Relaxed structures: Pnma Nb2C(100) on Immm Na2PtO2(011)

2 cells of Nb2C(100) on 2 of Na2PtO2(011), with [010] along [100]; the film is strained by +4.7% and +1.6% in the plane and −2.8% along its normal. The learned potential PET-MAD placed the film on the substrate, for up to three pairs of terminations. DFT then relaxed up to 6 Å on each side of the interface, with the rest of the substrate held and the rest of the film rigid, and the same atoms of each slab alone.

The interface (12 C, 20 Na, 24 Nb, 20 O and 10 Pt atoms), relaxed in r2SCAN+rVV10:
86
Lattice="3.1359 0 0 0 10.3944 0 0 0 48" pbc="T T F"
Na 1.568 0.014 6.585
Na 0 5.211 6.585
O 3.134 1.511 7.206
O 1.566 6.708 7.206
Pt 1.565 2.682 7.81
Pt 3.133 7.879 7.81
O 3.132 3.868 8.396
O 1.564 9.065 8.396
Na 3.129 0.236 9.158
Na 1.561 5.433 9.158
Na 3.134 3.204 10.582
Na 1.566 8.401 10.582
O 1.568 4.754 11.325
O 0 9.951 11.325
Pt 1.568 0.749 11.903
Pt 0 5.946 11.903
O 0 1.94 12.482
O 1.568 7.137 12.482
Na 1.568 3.474 13.226
Na 0 8.671 13.226
Na 0 1.238 14.663
Na 1.568 6.435 14.663
O 1.568 2.772 15.408
O 0 7.969 15.408
Pt 0 3.964 15.986
Pt 1.568 9.161 15.986
O 1.568 5.155 16.565
O 0 10.353 16.565
Na 1.568 1.492 17.309
Na 0 6.689 17.309
Na 1.568 4.454 18.747
Na 0 9.651 18.747
O 1.568 0.79 19.491
O 0 5.987 19.491
Pt 0 1.982 20.07
Pt 1.568 7.179 20.07
O 1.564 3.163 20.653
O 0.004 8.361 20.653
Na 3.117 4.716 21.373
Na 1.589 9.914 21.373
Na 1.544 2.464 22.844
Na 0.028 7.66 22.843
O 2.949 4.112 23.553
O 1.761 9.309 23.553
Pt 0.217 0.074 24.211
Pt 1.357 5.271 24.211
O 1.805 1.252 24.924
O 2.905 6.449 24.924
Na 0.355 2.915 25.493
Na 1.219 8.112 25.493
Nb 2.158 0.403 26.868
Nb 2.553 5.6 26.869
C 0.929 4.336 27.603
C 0.645 9.534 27.603
Nb 2.442 3.051 28.426
Nb 2.268 8.248 28.426
Nb 0.771 0.484 29.477
Nb 0.803 5.681 29.477
C 2.35 1.801 30.29
C 2.36 6.998 30.29
Nb 0.795 3.061 31.16
Nb 0.781 8.258 31.16
Nb 2.353 0.569 32.124
Nb 2.353 5.766 32.124
C 0.789 1.833 32.997
C 0.789 7.03 32.997
Nb 2.36 3.115 33.854
Nb 2.36 8.312 33.854
Nb 0.791 0.517 34.799
Nb 0.791 5.714 34.799
C 2.359 4.436 35.656
C 2.359 9.633 35.656
Nb 0.787 3.177 36.531
Nb 0.787 8.374 36.531
Nb 2.359 0.497 37.479
Nb 2.359 5.695 37.479
C 0.789 4.435 38.321
C 0.789 9.632 38.321
Nb 2.358 3.093 39.126
Nb 2.358 8.29 39.126
Nb 0.793 0.418 40.198
Nb 0.793 5.615 40.198
C 2.36 1.711 41.026
C 2.36 6.908 41.026
Nb 0.794 2.997 41.559
Nb 0.794 8.194 41.559

The slab of Immm Na2PtO2(011) alone (20 Na, 20 O and 10 Pt atoms), relaxed in r2SCAN+rVV10:
50
Lattice="3.1359 0 0 0 10.3944 0 0 0 32" pbc="T T F"
Na 1.568 0.014 6.603
Na 0 5.211 6.603
O 3.134 1.511 7.224
O 1.566 6.708 7.224
Pt 1.565 2.682 7.828
Pt 3.133 7.879 7.828
O 3.132 3.868 8.414
O 1.564 9.065 8.414
Na 3.129 0.236 9.176
Na 1.561 5.433 9.176
Na 3.134 3.204 10.6
Na 1.566 8.401 10.6
O 1.568 4.754 11.343
O 0 9.951 11.343
Pt 1.568 0.749 11.921
Pt 0 5.946 11.921
O 0 1.94 12.499
O 1.568 7.137 12.499
Na 1.568 3.474 13.244
Na 0 8.671 13.244
Na 0 1.238 14.681
Na 1.568 6.435 14.681
O 1.568 2.772 15.426
O 0 7.969 15.426
Pt 0 3.964 16.004
Pt 1.568 9.161 16.004
O 1.568 5.155 16.583
O 0 10.353 16.583
Na 1.568 1.492 17.327
Na 0 6.689 17.327
Na 1.568 4.454 18.765
Na 0 9.651 18.765
O 1.568 0.79 19.509
O 0 5.987 19.509
Pt 0 1.982 20.088
Pt 1.568 7.179 20.088
O 1.568 3.168 20.66
O 0 8.366 20.66
Na 0.001 4.718 21.418
Na 1.569 9.916 21.418
Na 1.565 2.472 22.833
Na 0.005 7.669 22.833
O 0 4.034 23.598
O 1.571 9.231 23.598
Pt 0.003 0.018 24.201
Pt 1.568 5.215 24.201
O 1.571 1.201 24.79
O 0 6.398 24.79
Na 0.003 2.691 25.4
Na 1.569 7.888 25.4

The strained slab of Pnma Nb2C(100) alone (12 C and 24 Nb atoms), relaxed in r2SCAN+rVV10:
36
Lattice="3.1359 0 0 0 10.3944 0 0 0 28" pbc="T T F"
Nb 2.348 0.422 6.681
Nb 2.365 5.62 6.681
C 0.796 4.327 7.241
C 0.78 9.524 7.241
Nb 2.362 3.08 8.096
Nb 2.35 8.277 8.096
Nb 0.789 0.495 9.155
Nb 0.787 5.692 9.155
C 2.357 1.831 9.97
C 2.355 7.028 9.97
Nb 0.789 3.083 10.842
Nb 0.787 8.28 10.842
Nb 2.353 0.594 11.798
Nb 2.353 5.791 11.798
C 0.79 1.857 12.671
C 0.79 7.055 12.671
Nb 2.36 3.14 13.527
Nb 2.36 8.337 13.527
Nb 0.792 0.542 14.472
Nb 0.792 5.739 14.472
C 2.359 4.461 15.329
C 2.359 9.658 15.329
Nb 0.788 3.202 16.205
Nb 0.788 8.399 16.205
Nb 2.36 0.522 17.152
Nb 2.36 5.72 17.152
C 0.789 4.46 17.994
C 0.789 9.657 17.994
Nb 2.358 3.118 18.8
Nb 2.358 8.315 18.8
Nb 0.794 0.443 19.872
Nb 0.794 5.64 19.872
C 2.361 1.736 20.7
C 2.361 6.933 20.7
Nb 0.794 3.022 21.233
Nb 0.794 8.219 21.233

The interface (12 C, 20 Na, 24 Nb, 20 O and 10 Pt atoms), relaxed in r2SCAN+rVV10:
86
Lattice="3.1359 0 0 0 10.3944 0 0 0 48" pbc="T T F"
Na 1.568 0.014 6.592
Na 0 5.211 6.592
O 3.134 1.511 7.214
O 1.566 6.708 7.214
Pt 1.565 2.682 7.817
Pt 3.133 7.879 7.817
O 3.132 3.868 8.403
O 1.564 9.065 8.403
Na 3.129 0.236 9.165
Na 1.561 5.433 9.165
Na 3.134 3.204 10.589
Na 1.566 8.401 10.589
O 1.568 4.754 11.332
O 0 9.951 11.332
Pt 1.568 0.749 11.91
Pt 0 5.946 11.91
O 0 1.94 12.489
O 1.568 7.137 12.489
Na 1.568 3.474 13.233
Na 0 8.671 13.233
Na 0 1.238 14.671
Na 1.568 6.435 14.671
O 1.568 2.772 15.415
O 0 7.969 15.415
Pt 0 3.964 15.994
Pt 1.568 9.161 15.994
O 1.568 5.155 16.572
O 0 10.353 16.572
Na 1.568 1.492 17.317
Na 0 6.689 17.317
Na 1.568 4.454 18.754
Na 0 9.651 18.754
O 1.568 0.79 19.499
O 0 5.987 19.499
Pt 0 1.982 20.077
Pt 1.568 7.179 20.077
O 1.564 3.164 20.661
O 0.004 8.361 20.662
Na 3.114 4.714 21.379
Na 1.589 9.912 21.38
Na 1.542 2.461 22.849
Na 0.024 7.659 22.85
O 2.941 4.11 23.562
O 1.761 9.307 23.563
Pt 0.217 0.071 24.222
Pt 1.348 5.268 24.221
O 1.804 1.252 24.927
O 2.897 6.448 24.927
Na 0.345 2.914 25.499
Na 1.216 8.112 25.5
Nb 2.151 0.405 26.87
Nb 2.545 5.602 26.871
C 0.926 4.339 27.583
C 0.633 9.537 27.583
Nb 2.445 3.055 28.444
Nb 2.25 8.253 28.444
Nb 0.696 0.369 29.492
Nb 0.862 5.566 29.493
C 2.417 4.216 30.291
C 2.278 9.414 30.291
Nb 0.832 2.927 31.151
Nb 0.727 8.125 31.151
Nb 2.346 0.33 32.123
Nb 2.346 5.527 32.123
C 0.779 1.611 32.981
C 0.779 6.808 32.981
Nb 2.351 2.873 33.856
Nb 2.351 8.07 33.856
Nb 0.777 0.333 34.77
Nb 0.777 5.53 34.77
C 2.35 1.596 35.643
C 2.35 6.794 35.643
Nb 0.784 2.879 36.5
Nb 0.784 8.076 36.5
Nb 2.352 0.282 37.461
Nb 2.352 5.479 37.461
C 0.783 4.203 38.302
C 0.783 9.4 38.302
Nb 2.35 2.831 39.089
Nb 2.35 8.028 39.089
Nb 0.786 0.139 40.147
Nb 0.786 5.337 40.147
C 2.357 4.117 41.025
C 2.357 9.314 41.025
Nb 0.792 2.802 41.532
Nb 0.792 8 41.532

The strained slab of Pnma Nb2C(100) alone (12 C and 24 Nb atoms), relaxed in r2SCAN+rVV10:
36
Lattice="3.1359 0 0 0 10.3944 0 0 0 28" pbc="T T F"
Nb 2.338 0.497 6.704
Nb 2.346 5.695 6.704
C 0.777 4.395 7.232
C 0.77 9.592 7.232
Nb 2.344 3.16 8.128
Nb 2.338 8.357 8.128
Nb 0.771 0.452 9.175
Nb 0.774 5.649 9.175
C 2.342 4.287 9.988
C 2.339 9.484 9.988
Nb 0.774 2.996 10.844
Nb 0.772 8.193 10.844
Nb 2.339 0.398 11.811
Nb 2.339 5.596 11.811
C 0.773 1.679 12.669
C 0.773 6.876 12.669
Nb 2.344 2.941 13.544
Nb 2.344 8.138 13.544
Nb 0.77 0.402 14.458
Nb 0.77 5.599 14.458
C 2.343 1.665 15.332
C 2.343 6.862 15.332
Nb 0.777 2.947 16.188
Nb 0.777 8.144 16.188
Nb 2.345 0.35 17.149
Nb 2.345 5.547 17.149
C 0.776 4.271 17.99
C 0.776 9.468 17.99
Nb 2.344 2.9 18.777
Nb 2.344 8.097 18.777
Nb 0.779 0.208 19.836
Nb 0.779 5.405 19.836
C 2.35 4.185 20.713
C 2.35 9.383 20.713
Nb 0.785 2.871 21.22
Nb 0.785 8.068 21.22
